Relaxed structures from a DFT study of Si on Ga's site at the threading edge (a-type) dislocation in GaN (P63mc)

They can include metastable forms and reference structures, such as a clean host or a free molecule. Learned potentials proposed many of the starting structures, and made any amorphous part.

The defect in the dipole's cell (Ga339N340Si, net moment 1 μB), relaxed in r2SCAN:
680
Lattice="27.1075 0 -0.0001 1.6682 27.6389 -0.0003 0 0 10.3674" pbc="T T T"
Ga 19.487 0.179 0.004
Ga 22.845 0.229 0.004
Ga 16.131 0.266 0.003
Ga 26.247 0.387 0.002
Ga 12.727 0.469 0.002
Ga 2.547 0.56 0.001
Ga 5.948 0.696 0.001
Ga 9.322 0.662 0.001
Ga 17.846 2.926 0
Ga 21.157 2.904 0
Ga 14.508 3.045 -0.001
Ga 7.642 3.454 0
Ga 18.12 14.007 0.001
Ga 22.654 16.672 0.001
Ga 16.721 16.999 0.003
Ga 13.738 17.224 -0.001
Ga 10.695 17.37 -0.001
Ga 21.135 19.179 0.034
Ga 23.855 19.735 0.002
Ga 15.431 19.949 0.004
Ga 26.874 19.943 0
Ga 2.876 20.087 -0.001
Ga 12.335 20.095 0
Ga 6.03 20.167 -0.001
Ga 9.192 20.17 -0.001
Ga 24.755 22.54 0.001
Ga 28.132 22.727 -0.001
Ga 7.618 22.907 -0.001
Ga 10.89 22.874 -0.001
Ga 19.449 25.109 0.013
Ga 22.859 25.1 0.014
Ga 16.016 25.328 0.003
Ga 26.296 25.289 0.005
Ga 2.588 25.465 0.002
Ga 12.627 25.525 0.001
Ga 5.953 25.592 0
Ga 9.286 25.617 0
Ga 21.173 22.317 0.066
N 21.131 19.442 1.817
N 18.025 8.426 1.947
N 21.156 8.386 1.947
N 24.291 8.439 1.946
N 14.93 8.555 1.947
N 27.397 8.58 1.944
N 3.312 8.804 1.934
N 11.91 8.764 1.939
N 6.129 9.197 1.885
N 9.09 9.162 1.891
N 19.621 11.181 1.938
N 22.685 11.187 1.937
N 16.582 11.304 1.94
N 25.731 11.315 1.938
N 1.618 11.542 1.936
N 13.591 11.516 1.939
N 4.554 11.832 1.921
N 10.661 11.805 1.924
N 7.614 11.937 1.917
N 21.148 13.939 1.926
N 18.135 14.036 1.934
N 24.167 14.037 1.929
N 15.164 14.273 1.937
N 27.141 14.288 1.935
N 3.014 14.526 1.933
N 12.193 14.511 1.935
N 6.066 14.657 1.931
N 9.152 14.652 1.932
N 19.655 16.727 1.879
N 22.633 16.721 1.917
N 16.733 17.022 1.939
N 25.561 17.029 1.93
N 1.451 17.247 1.938
N 13.747 17.243 1.939
N 4.509 17.384 1.939
N 7.608 17.429 1.94
N 10.701 17.382 1.94
N 18.393 19.75 1.878
N 23.893 19.762 1.926
N 15.406 19.963 1.942
N 26.893 19.952 1.939
N 2.884 20.089 1.944
N 12.324 20.1 1.944
N 6.031 20.165 1.946
N 9.188 20.17 1.946
N 16.134 0.239 1.972
N 19.488 0.155 1.972
N 22.843 0.199 1.97
N 12.73 0.439 1.969
N 26.246 0.353 1.965
N 2.546 0.527 1.966
N 9.322 0.641 1.972
N 5.949 0.674 1.971
N 17.847 2.907 1.964
N 21.156 2.884 1.963
N 24.486 2.949 1.963
N 14.509 3.021 1.966
N 0.755 3.092 1.963
N 11.106 3.225 1.97
N 4.175 3.278 1.968
N 7.643 3.443 1.982
N 19.53 5.623 1.957
N 22.786 5.634 1.956
N 16.27 5.69 1.959
N 26.067 5.722 1.958
N 12.971 5.838 1.964
N 2.288 5.884 1.961
N 9.567 6.109 1.975
N 5.707 6.156 1.972
N 21.154 22.286 2.017
N 17.535 22.53 1.953
N 24.775 22.521 1.956
N 14.173 22.741 1.956
N 28.143 22.707 1.956
N 4.341 22.838 1.955
N 7.616 22.893 1.956
N 10.885 22.861 1.956
N 19.448 25.081 1.986
N 22.859 25.069 1.985
N 16.014 25.302 1.968
N 26.3 25.258 1.967
N 2.589 25.435 1.962
N 12.625 25.503 1.965
N 5.952 25.569 1.963
N 9.285 25.597 1.964
Ga 19.496 2.007 2.595
Ga 22.831 2.047 2.594
Ga 16.158 2.091 2.595
Ga 26.204 2.189 2.594
Ga 12.77 2.285 2.596
Ga 2.501 2.366 2.595
Ga 5.933 2.534 2.598
Ga 9.343 2.501 2.599
Ga 21.159 4.727 2.592
Ga 17.884 4.751 2.592
Ga 24.446 4.79 2.591
Ga 0.662 4.926 2.591
Ga 14.587 4.864 2.592
Ga 4.059 5.116 2.595
Ga 11.213 5.065 2.597
Ga 7.656 5.308 2.636
Ga 16.432 7.529 2.593
Ga 19.577 7.463 2.592
Ga 22.74 7.474 2.591
Ga 25.893 7.559 2.591
Ga 1.895 7.705 2.592
Ga 13.332 7.666 2.594
Ga 4.904 7.915 2.591
Ga 10.315 7.877 2.594
Ga 21.155 10.219 2.59
Ga 18.067 10.26 2.592
Ga 24.245 10.274 2.59
Ga 15.018 10.396 2.592
Ga 27.3 10.42 2.59
Ga 3.188 10.643 2.586
Ga 12.024 10.608 2.588
Ga 6.106 10.984 2.585
Ga 9.107 10.959 2.587
Ga 19.619 13.003 2.588
Ga 22.685 13.01 2.587
Ga 16.584 13.135 2.59
Ga 25.724 13.148 2.587
Ga 1.598 13.385 2.585
Ga 13.604 13.361 2.587
Ga 4.572 13.642 2.588
Ga 10.636 13.62 2.589
Ga 7.608 13.736 2.588
Ga 21.14 15.746 2.577
Ga 18.124 15.856 2.584
Ga 24.179 15.856 2.584
Ga 15.169 16.116 2.586
Ga 27.127 16.131 2.584
Ga 12.185 16.34 2.589
Ga 3.016 16.353 2.588
Ga 6.069 16.476 2.589
Ga 9.143 16.471 2.59
Ga 19.697 18.531 2.553
Ga 22.577 18.538 2.564
Ga 16.835 18.869 2.578
Ga 25.458 18.869 2.587
Ga 1.374 19.081 2.589
Ga 13.823 19.079 2.59
Ga 4.476 19.213 2.589
Ga 10.737 19.213 2.589
Ga 7.61 19.258 2.589
Ga 19.142 21.469 2.586
Ga 23.155 21.489 2.585
Ga 15.777 21.773 2.58
Ga 26.529 21.757 2.581
Ga 2.726 21.913 2.585
Ga 12.492 21.927 2.585
Ga 5.992 21.996 2.587
Ga 9.24 22.002 2.588
Ga 21.152 24.144 2.614
Ga 24.632 24.343 2.595
Ga 17.674 24.358 2.594
Ga 28.042 24.532 2.591
Ga 14.272 24.574 2.59
Ga 4.299 24.671 2.59
Ga 7.622 24.73 2.59
Ga 10.933 24.699 2.59
Ga 19.467 26.945 2.598
Ga 22.838 26.931 2.598
Ga 16.06 27.145 2.594
Ga 26.247 27.094 2.594
Ga 2.546 27.268 2.593
Ga 12.657 27.349 2.593
Ga 5.94 27.412 2.593
Ga 9.296 27.445 2.593
Ga 7.599 8.45 2.716
N 21.16 4.741 4.55
N 24.443 4.808 4.549
N 0.656 4.949 4.55
N 16.44 7.525 4.539
N 19.579 7.463 4.54
N 22.737 7.475 4.539
N 25.884 7.558 4.536
N 1.874 7.696 4.53
N 13.351 7.654 4.535
N 4.866 7.889 4.519
N 10.348 7.851 4.524
N 7.595 8.155 4.509
N 18.063 10.25 4.533
N 21.154 10.212 4.532
N 24.248 10.265 4.532
N 15.013 10.378 4.533
N 27.305 10.403 4.53
N 3.195 10.624 4.526
N 12.015 10.586 4.529
N 6.12 10.943 4.502
N 9.091 10.913 4.506
N 19.612 12.991 4.524
N 22.687 12.999 4.524
N 16.574 13.119 4.529
N 25.734 13.13 4.525
N 13.588 13.336 4.53
N 1.613 13.362 4.528
N 4.586 13.619 4.52
N 10.62 13.594 4.523
N 7.607 13.715 4.517
N 21.134 15.731 4.513
N 18.122 15.843 4.525
N 24.184 15.84 4.514
N 15.158 16.088 4.528
N 27.137 16.107 4.528
N 3.027 16.334 4.529
N 12.174 16.319 4.531
N 6.073 16.462 4.528
N 9.138 16.456 4.529
N 19.691 18.506 4.461
N 22.588 18.515 4.484
N 16.821 18.832 4.525
N 25.465 18.843 4.527
N 1.377 19.066 4.536
N 13.82 19.06 4.538
N 4.478 19.206 4.537
N 10.736 19.203 4.538
N 7.61 19.252 4.538
N 18.992 21.473 4.54
N 23.267 21.526 4.545
N 2.731 21.924 4.548
N 12.485 21.933 4.549
N 5.993 22.005 4.547
N 9.24 22.009 4.547
N 19.496 2.024 4.56
N 16.157 2.11 4.56
N 22.831 2.07 4.557
N 26.205 2.223 4.555
N 12.767 2.316 4.561
N 2.502 2.4 4.559
N 9.339 2.525 4.569
N 5.934 2.558 4.569
N 17.887 4.764 4.551
N 14.592 4.88 4.553
N 4.053 5.143 4.559
N 11.216 5.09 4.562
N 7.65 5.321 4.594
N 15.745 21.779 4.551
N 26.553 21.77 4.551
N 21.16 24.111 4.594
N 17.663 24.39 4.565
N 24.644 24.385 4.564
N 14.267 24.6 4.557
N 28.046 24.565 4.555
N 4.301 24.696 4.553
N 10.931 24.719 4.554
N 7.623 24.75 4.553
N 22.837 26.945 4.568
N 19.468 26.954 4.57
N 26.251 27.133 4.558
N 16.054 27.178 4.561
N 2.55 27.305 4.557
N 5.943 27.441 4.559
N 12.652 27.378 4.561
N 9.295 27.469 4.56
Ga 19.487 0.17 5.188
Ga 22.844 0.223 5.186
Ga 16.133 0.258 5.186
Ga 26.248 0.39 5.186
Ga 12.726 0.471 5.186
Ga 2.548 0.562 5.185
Ga 5.948 0.697 5.185
Ga 9.321 0.664 5.185
Ga 17.847 2.924 5.184
Ga 21.156 2.901 5.184
Ga 14.509 3.043 5.183
Ga 24.486 2.973 5.182
Ga 0.755 3.123 5.182
Ga 4.175 3.313 5.181
Ga 11.104 3.256 5.183
Ga 7.642 3.455 5.184
Ga 19.532 5.63 5.181
Ga 22.785 5.643 5.18
Ga 16.276 5.696 5.179
Ga 26.062 5.734 5.177
Ga 12.978 5.845 5.175
Ga 2.28 5.897 5.172
Ga 9.564 6.131 5.171
Ga 5.709 6.187 5.169
Ga 18.026 8.418 5.182
Ga 21.156 8.382 5.181
Ga 24.29 8.434 5.18
Ga 14.934 8.54 5.183
Ga 27.392 8.568 5.18
Ga 11.917 8.74 5.181
Ga 3.302 8.783 5.178
Ga 6.156 9.142 5.157
Ga 9.055 9.104 5.161
Ga 19.618 11.169 5.181
Ga 22.689 11.177 5.18
Ga 16.574 11.287 5.182
Ga 25.739 11.3 5.179
Ga 1.627 11.52 5.177
Ga 13.579 11.491 5.179
Ga 4.572 11.804 5.174
Ga 10.639 11.775 5.175
Ga 7.612 11.912 5.173
Ga 21.148 13.928 5.174
Ga 18.129 14.023 5.175
Ga 24.176 14.026 5.176
Ga 15.147 14.247 5.179
Ga 27.155 14.266 5.177
Ga 3.029 14.505 5.179
Ga 12.175 14.486 5.18
Ga 6.072 14.642 5.179
Ga 9.143 14.635 5.179
Ga 19.665 16.75 5.17
Ga 22.63 16.73 5.158
Ga 16.719 16.997 5.171
Ga 25.567 17.008 5.177
Ga 1.458 17.228 5.181
Ga 13.737 17.221 5.182
Ga 4.514 17.373 5.182
Ga 7.607 17.421 5.182
Ga 10.694 17.369 5.183
Ga 21.132 19.488 5.227
Ga 18.406 19.718 5.16
Ga 23.877 19.745 5.162
Ga 26.883 19.943 5.182
Ga 15.414 19.952 5.176
Ga 2.88 20.087 5.183
Ga 12.327 20.096 5.183
Ga 6.03 20.167 5.183
Ga 9.189 20.17 5.183
Ga 21.237 22.179 5.217
Ga 17.5 22.543 5.177
Ga 24.811 22.548 5.187
Ga 28.151 22.729 5.183
Ga 14.163 22.758 5.182
Ga 4.342 22.855 5.183
Ga 7.617 22.908 5.183
Ga 10.883 22.876 5.183
Ga 19.453 25.075 5.192
Ga 22.859 25.075 5.192
Ga 16.011 25.332 5.187
Ga 26.303 25.297 5.188
Ga 2.591 25.468 5.185
Ga 12.623 25.528 5.184
Ga 5.953 25.593 5.184
Ga 9.285 25.619 5.184
N 26.245 0.353 7.149
N 2.546 0.527 7.149
N 17.846 2.906 7.148
N 21.155 2.883 7.147
N 24.485 2.949 7.146
N 14.51 3.02 7.149
N 0.755 3.092 7.147
N 19.53 5.623 7.141
N 22.786 5.634 7.14
N 16.27 5.69 7.143
N 26.066 5.723 7.141
N 12.971 5.838 7.148
N 2.288 5.884 7.145
N 18.025 8.428 7.131
N 21.155 8.388 7.13
N 24.29 8.441 7.13
N 14.931 8.557 7.13
N 27.397 8.58 7.127
N 3.312 8.804 7.118
N 11.91 8.764 7.123
N 6.129 9.198 7.069
N 9.09 9.162 7.075
N 19.621 11.187 7.122
N 22.681 11.194 7.121
N 16.586 11.311 7.124
N 25.731 11.313 7.121
N 1.617 11.542 7.12
N 13.591 11.515 7.122
N 4.554 11.832 7.104
N 10.662 11.805 7.108
N 7.614 11.937 7.101
N 21.136 13.96 7.108
N 24.168 14.031 7.11
N 18.146 14.058 7.112
N 15.164 14.271 7.122
N 27.139 14.29 7.12
N 3.013 14.527 7.117
N 12.194 14.511 7.119
N 6.066 14.657 7.115
N 9.152 14.652 7.116
N 22.638 16.698 7.078
N 19.642 16.856 7.139
N 16.721 17.011 7.112
N 25.555 17.033 7.119
N 1.449 17.248 7.121
N 13.747 17.243 7.123
N 4.509 17.384 7.123
N 7.608 17.43 7.123
N 10.701 17.383 7.123
N 21.067 19.31 7.118
N 18.48 19.623 7.148
N 23.859 19.765 7.104
N 15.435 19.955 7.121
N 26.884 19.953 7.122
N 2.88 20.088 7.128
N 12.333 20.099 7.129
N 6.031 20.165 7.13
N 9.191 20.17 7.131
N 14.183 22.733 7.145
N 28.142 22.706 7.142
N 4.34 22.837 7.14
N 7.617 22.893 7.14
N 10.888 22.86 7.141
N 2.589 25.434 7.146
N 12.629 25.499 7.149
N 5.952 25.568 7.147
N 9.286 25.596 7.148
N 16.136 0.235 7.154
N 19.487 0.152 7.156
N 22.842 0.198 7.153
N 12.733 0.435 7.153
N 9.324 0.639 7.156
N 5.949 0.673 7.155
N 11.107 3.223 7.154
N 4.175 3.278 7.152
N 7.643 3.443 7.166
N 9.568 6.108 7.159
N 5.707 6.156 7.156
N 21.171 22.271 7.206
N 17.567 22.486 7.154
N 24.769 22.515 7.157
N 19.452 25.071 7.165
N 22.859 25.066 7.164
N 16.022 25.288 7.153
N 26.299 25.257 7.152
Si 19.72 18.534 7.704
Ga 22.601 18.49 7.732
Ga 19.495 2.006 7.778
Ga 22.83 2.046 7.777
Ga 16.158 2.088 7.777
Ga 26.204 2.189 7.777
Ga 12.771 2.282 7.779
Ga 2.501 2.366 7.779
Ga 5.933 2.533 7.782
Ga 9.344 2.5 7.783
Ga 21.159 4.727 7.775
Ga 17.884 4.751 7.776
Ga 24.445 4.79 7.774
Ga 0.662 4.926 7.775
Ga 14.587 4.863 7.776
Ga 4.06 5.116 7.779
Ga 11.214 5.064 7.781
Ga 7.657 5.308 7.82
Ga 16.433 7.53 7.777
Ga 19.577 7.463 7.776
Ga 22.739 7.474 7.775
Ga 25.892 7.56 7.775
Ga 1.895 7.705 7.775
Ga 13.333 7.666 7.777
Ga 4.904 7.915 7.774
Ga 10.315 7.877 7.778
Ga 21.154 10.221 7.774
Ga 18.067 10.262 7.775
Ga 24.243 10.278 7.773
Ga 15.021 10.399 7.775
Ga 27.3 10.419 7.773
Ga 3.188 10.644 7.769
Ga 12.024 10.608 7.771
Ga 6.106 10.984 7.769
Ga 9.107 10.959 7.77
Ga 19.617 13.008 7.772
Ga 22.678 13.018 7.767
Ga 16.59 13.144 7.77
Ga 25.724 13.144 7.769
Ga 1.597 13.386 7.769
Ga 13.604 13.359 7.771
Ga 4.571 13.642 7.771
Ga 10.636 13.62 7.772
Ga 7.608 13.737 7.772
Ga 21.144 15.762 7.759
Ga 24.182 15.845 7.761
Ga 18.11 15.867 7.767
Ga 15.162 16.11 7.771
Ga 27.125 16.134 7.768
Ga 12.184 16.341 7.773
Ga 3.015 16.354 7.772
Ga 6.068 16.476 7.773
Ga 9.143 16.472 7.773
Ga 16.83 18.837 7.776
Ga 25.443 18.879 7.767
Ga 1.368 19.081 7.772
Ga 13.835 19.08 7.771
Ga 4.474 19.213 7.772
Ga 10.742 19.213 7.773
Ga 7.611 19.258 7.773
Ga 19.242 21.478 7.756
Ga 23.127 21.491 7.775
Ga 15.793 21.763 7.769
Ga 26.525 21.758 7.768
Ga 2.724 21.913 7.77
Ga 12.497 21.926 7.771
Ga 5.992 21.996 7.772
Ga 9.242 22.001 7.772
Ga 21.157 24.147 7.776
Ga 17.687 24.337 7.771
Ga 24.63 24.342 7.777
Ga 28.041 24.532 7.775
Ga 14.276 24.568 7.774
Ga 4.298 24.671 7.774
Ga 7.623 24.73 7.774
Ga 10.934 24.697 7.774
Ga 19.467 26.941 7.777
Ga 22.838 26.93 7.778
Ga 16.064 27.137 7.777
Ga 26.246 27.093 7.778
Ga 2.546 27.268 7.777
Ga 12.659 27.346 7.777
Ga 5.941 27.412 7.777
Ga 9.297 27.444 7.777
Ga 7.599 8.45 7.9
N 19.667 18.456 9.475
N 22.643 18.45 9.644
N 19.496 2.03 9.742
N 16.155 2.115 9.742
N 22.833 2.073 9.74
N 26.204 2.221 9.738
N 12.767 2.314 9.745
N 2.502 2.399 9.742
N 21.16 4.742 9.733
N 17.887 4.766 9.735
N 24.444 4.809 9.732
N 0.656 4.948 9.733
N 14.591 4.881 9.737
N 4.054 5.142 9.742
N 11.216 5.09 9.745
N 16.44 7.525 9.722
N 19.579 7.463 9.723
N 22.737 7.475 9.722
N 25.885 7.557 9.719
N 1.875 7.694 9.714
N 13.35 7.654 9.718
N 4.866 7.889 9.703
N 10.348 7.851 9.708
N 7.595 8.155 9.693
N 18.061 10.248 9.717
N 21.154 10.21 9.716
N 24.249 10.263 9.714
N 15.011 10.377 9.716
N 27.307 10.401 9.714
N 3.196 10.624 9.709
N 12.015 10.587 9.713
N 6.12 10.943 9.686
N 9.091 10.914 9.69
N 19.61 12.987 9.708
N 22.689 12.993 9.705
N 16.569 13.114 9.709
N 25.741 13.123 9.708
N 13.588 13.337 9.714
N 1.614 13.363 9.711
N 4.587 13.619 9.704
N 10.621 13.595 9.706
N 7.607 13.715 9.701
N 21.148 15.714 9.683
N 18.094 15.821 9.693
N 24.2 15.821 9.694
N 15.16 16.094 9.714
N 27.139 16.11 9.711
N 3.027 16.336 9.713
N 12.175 16.321 9.714
N 6.073 16.463 9.712
N 9.139 16.457 9.713
N 16.845 18.838 9.712
N 25.45 18.853 9.708
N 1.37 19.068 9.719
N 13.835 19.064 9.719
N 4.476 19.207 9.721
N 10.742 19.204 9.721
N 7.612 19.253 9.721
N 19.207 21.493 9.736
N 15.798 21.773 9.737
N 26.514 21.767 9.737
N 2.719 21.924 9.733
N 12.501 21.933 9.733
N 5.991 22.005 9.731
N 9.244 22.009 9.731
N 17.681 24.386 9.742
N 24.625 24.376 9.745
N 14.275 24.595 9.739
N 28.039 24.561 9.739
N 4.299 24.695 9.737
N 7.624 24.749 9.737
N 10.934 24.717 9.738
N 19.464 26.972 9.75
N 22.839 26.959 9.749
N 26.247 27.128 9.742
N 16.057 27.175 9.744
N 2.548 27.302 9.74
N 5.943 27.44 9.743
N 12.654 27.375 9.744
N 9.296 27.468 9.744
N 9.34 2.524 9.753
N 5.934 2.557 9.752
N 7.651 5.321 9.777
N 23.105 21.503 9.755
N 21.153 24.176 9.764
Ga 6.156 9.142 10.34
Ga 9.055 9.105 10.344
Ga 19.645 16.677 10.33
Ga 18.442 19.739 10.322
Ga 24.487 2.974 10.366
Ga 0.754 3.122 10.365
Ga 4.175 3.312 10.365
Ga 11.104 3.255 10.366
Ga 19.532 5.63 10.364
Ga 22.786 5.644 10.363
Ga 16.275 5.697 10.363
Ga 26.063 5.734 10.36
Ga 12.977 5.846 10.358
Ga 2.281 5.896 10.356
Ga 9.564 6.131 10.355
Ga 5.709 6.187 10.353
Ga 18.026 8.416 10.366
Ga 21.156 8.38 10.365
Ga 24.291 8.432 10.364
Ga 14.933 8.539 10.366
Ga 27.393 8.566 10.364
Ga 11.917 8.741 10.365
Ga 3.302 8.783 10.362
Ga 19.617 11.165 10.366
Ga 22.69 11.172 10.364
Ga 16.571 11.283 10.365
Ga 25.741 11.296 10.364
Ga 1.627 11.52 10.361
Ga 13.579 11.492 10.363
Ga 4.573 11.804 10.357
Ga 10.639 11.776 10.359
Ga 7.612 11.912 10.356
Ga 21.15 13.912 10.363
Ga 24.184 14.011 10.363
Ga 15.147 14.248 10.363
Ga 27.156 14.266 10.36
Ga 3.03 14.506 10.362
Ga 12.175 14.488 10.364
Ga 6.072 14.642 10.362
Ga 9.143 14.636 10.363
Ga 25.569 17.011 10.358
Ga 1.458 17.23 10.365
Ga 4.514 17.373 10.366
Ga 7.607 17.422 10.366
Ga 17.559 22.548 10.363
Ga 14.186 22.755 10.365
Ga 4.337 22.854 10.366
